Relaxed crystal structures

Hf6ZrTi (P-6m2), relaxed in r2SCAN:
{"group": "P-6m2", "cell": {"a": 6.354, "c": 5.013}, "sites": [["Zr", "1c", "1/3", "2/3", 0], ["Hf", "3j", 0.8307, 0.1693, 0], ["Ti", "1f", "2/3", "1/3", 0.5], ["Hf", "3k", 0.1667, 0.8333, 0.5]]}

HfZrIr (Pnma), relaxed in r2SCAN:
{"group": "Pnma", "cell": {"a": 6.63, "b": 4.492, "c": 8.139}, "sites": [["Hf", "4c", 0.1489, 0.25, 0.0825], ["Zr", "4c", 0.0079, 0.25, 0.6751], ["Ir", "4c", 0.246, 0.25, 0.4131]]}

HfZrIr (Fmmm), relaxed in r2SCAN:
{"group": "Fmmm", "cell": {"a": 9.296, "b": 9.013, "c": 5.757}, "sites": [["Hf", "8g", 0.1724, 0, 0], ["Zr", "8h", 0, 0.3239, 0], ["Ir", "8f", 0.25, 0.25, 0.25]]}
